Relaxed structures: Pnma LaLuO3(100) on I-42d MgGeP2(001)

2 cells of LaLuO3(100) on 3 of MgGeP2(001), with [001] along [100]; the film is strained by +3.9% and −0.5% in the plane and −1.0% along its normal. The learned potential PET-MAD placed the film on the substrate, for up to three pairs of terminations. DFT then relaxed up to 6 Å on each side of the interface, with the rest of the substrate held and the rest of the film rigid, and the same atoms of each slab alone.

The strained slab of Pnma LaLuO3(100) alone (28 La, 28 Lu and 84 O atoms), relaxed in r2SCAN+rVV10:
140
Lattice="5.7457 0 0 0 17.2372 0 0 0 33.6" pbc="T T F"
O 5.222 2.224 7.175
O 5.222 6.823 7.176
O 5.222 10.843 7.175
O 5.222 15.441 7.176
O 2.099 0.214 7.759
O 2.099 8.833 7.759
La 4.523 4.524 7.859
La 4.523 13.142 7.859
Lu 1.411 2.271 8.032
Lu 1.411 6.776 8.032
Lu 1.411 10.89 8.032
Lu 1.411 15.395 8.032
La 4.418 0.215 8.101
O 1.056 4.524 8.137
La 4.418 8.833 8.101
O 1.056 13.142 8.137
O 3.184 2.947 9.165
O 3.184 6.099 9.165
O 3.184 11.566 9.165
O 3.184 14.717 9.165
O 0.483 1.879 9.816
O 0.484 7.167 9.816
O 0.483 10.498 9.816
O 0.484 15.786 9.816
O 3.787 0.214 10.58
La 1.702 4.524 10.606
O 3.787 8.833 10.58
La 1.702 13.142 10.606
Lu 4.407 2.353 10.881
Lu 4.407 6.694 10.88
Lu 4.407 10.972 10.881
Lu 4.407 15.313 10.88
O 5.061 4.524 11.029
O 5.061 13.142 11.029
La 1.457 0.214 11.202
La 1.457 8.833 11.202
O 2.739 2.943 12.129
O 2.739 6.104 12.129
O 2.739 11.561 12.129
O 2.739 14.723 12.129
O 5.575 1.773 12.643
O 5.575 7.274 12.643
O 5.575 10.391 12.643
O 5.575 15.893 12.643
O 2.209 0.214 13.576
La 4.297 4.524 13.572
O 2.209 8.833 13.576
La 4.297 13.142 13.572
Lu 1.54 2.37 13.845
Lu 1.539 6.676 13.845
Lu 1.54 10.989 13.845
Lu 1.539 15.295 13.845
La 4.528 0.214 14.117
O 0.871 4.523 14.113
La 4.528 8.833 14.117
O 0.871 13.142 14.113
O 3.248 2.966 15.047
O 3.251 6.081 15.046
O 3.248 11.585 15.047
O 3.251 14.7 15.046
O 0.377 1.774 15.592
O 0.378 7.273 15.593
O 0.377 10.393 15.592
O 0.378 15.891 15.593
O 3.744 0.214 16.525
La 1.655 4.523 16.521
O 3.744 8.833 16.525
La 1.655 13.142 16.521
Lu 4.412 2.368 16.795
Lu 4.412 6.678 16.793
Lu 4.412 10.987 16.795
Lu 4.412 15.297 16.793
La 1.425 0.214 17.067
O 5.082 4.524 17.062
La 1.425 8.833 17.067
O 5.082 13.142 17.062
O 2.703 2.965 17.996
O 2.701 6.083 17.994
O 2.703 11.583 17.996
O 2.701 14.702 17.994
O 5.575 1.773 18.541
O 5.575 7.274 18.541
O 5.575 10.391 18.541
O 5.575 15.893 18.541
O 2.209 0.214 19.474
La 4.297 4.524 19.47
O 2.209 8.833 19.474
La 4.297 13.142 19.47
Lu 1.54 2.37 19.743
Lu 1.539 6.676 19.742
Lu 1.54 10.989 19.743
Lu 1.539 15.295 19.742
La 4.528 0.214 20.015
O 0.871 4.523 20.01
La 4.528 8.833 20.015
O 0.871 13.142 20.01
O 3.248 2.966 20.945
O 3.251 6.081 20.944
O 3.248 11.585 20.945
O 3.251 14.7 20.944
O 0.377 1.774 21.489
O 0.378 7.273 21.49
O 0.377 10.393 21.489
O 0.378 15.891 21.49
La 1.642 4.524 22.388
La 1.642 13.142 22.388
O 3.76 0.215 22.502
O 3.76 8.833 22.502
Lu 4.43 2.374 22.724
Lu 4.431 6.672 22.723
Lu 4.43 10.993 22.724
Lu 4.431 15.291 22.723
La 1.386 0.214 23.019
O 5.058 4.524 23.03
La 1.386 8.832 23.019
O 5.058 13.143 23.03
O 2.595 2.873 23.786
O 2.595 6.173 23.785
O 2.595 11.492 23.786
O 2.595 14.792 23.785
O 5.637 1.752 24.453
O 5.639 7.294 24.452
O 5.637 10.371 24.453
O 5.639 15.913 24.452
O 2.069 0.214 25.458
La 4.424 4.524 25.52
O 2.069 8.832 25.458
La 4.424 13.143 25.52
Lu 1.684 2.468 25.594
Lu 1.687 6.581 25.595
Lu 1.684 11.086 25.594
Lu 1.687 15.2 25.595
La 4.325 0.215 25.806
La 4.325 8.834 25.806
O 0.969 4.523 25.871
O 0.969 13.142 25.871
O 3.637 2.508 26.459
O 3.637 6.537 26.458
O 3.637 11.126 26.459
O 3.637 15.156 26.458
